Relaxed structures from a DFT study of the gas-phase reaction RuO4 + Si(OH)2(OSiH3)2 → RuO3(OSi(OH)(OSiH3)2)(OH); second reactant: a molecular model of a geminal silanol, surface modeled: silica

They can include metastable forms and fragments. Learned potentials proposed many of the starting structures.

A free molecule (8 H, 8 O, 1 Ru and 3 Si atoms, singlet), relaxed in ωB97X-D3(BJ):
20
pbc="F F F"
Ru -0.751 -1.916 -1.683
O 0.817 -2.945 -1.459
H 1.244 -2.533 -0.685
O -2.058 -2.294 -0.761
O -0.896 -2.9 -3.014
O -0.891 -0.4 -2.343
O 0.181 -1.098 -0.153
Si 0.373 0.505 0.123
O 1.242 1.238 -1.049
H 0.775 1.526 -1.838
O 1.222 0.637 1.489
Si 2.621 1.363 1.963
H 2.757 1.153 3.425
H 2.575 2.816 1.668
H 3.777 0.75 1.262
O -1.078 1.216 0.26
Si -2.628 0.807 0.622
H -2.654 -0.29 1.621
H -3.309 2.005 1.166
H -3.32 0.363 -0.616
